Relaxed structures from a DFT study of the gas-phase silylation AlF3 + SiHCl3 → Al(SiCl3)F2 + HF

They can include metastable forms and fragments. Learned potentials proposed many of the starting structures.

A free molecule (1 Al, 3 Cl, 2 F and 1 Si atoms, singlet), relaxed in ωB97X-D3(BJ):
7
pbc="F F F"
Al 0.24 -1.407 0.248
Cl -1.097 1.215 -1.964
Si -0.173 0.931 -0.172
Cl 1.595 1.95 -0.199
Cl -1.348 1.731 1.288
F 0.523 -1.924 1.782
F 0.259 -2.495 -0.983

The reactants' complex (1 Al, 3 Cl, 3 F, 1 H and 1 Si atoms, singlet), relaxed in ωB97X-D3(BJ):
9
pbc="F F F"
Al -0.436 -1.259 -1.257
F -1.713 -2.299 -1.261
F 1.061 -1.829 -1.644
F -0.73 0.348 -1.565
Cl -0.205 -0.909 1.119
Si 0.287 1.138 1.068
H -0.862 1.88 0.559
Cl 0.64 1.596 3.002
Cl 1.958 1.333 -0.021
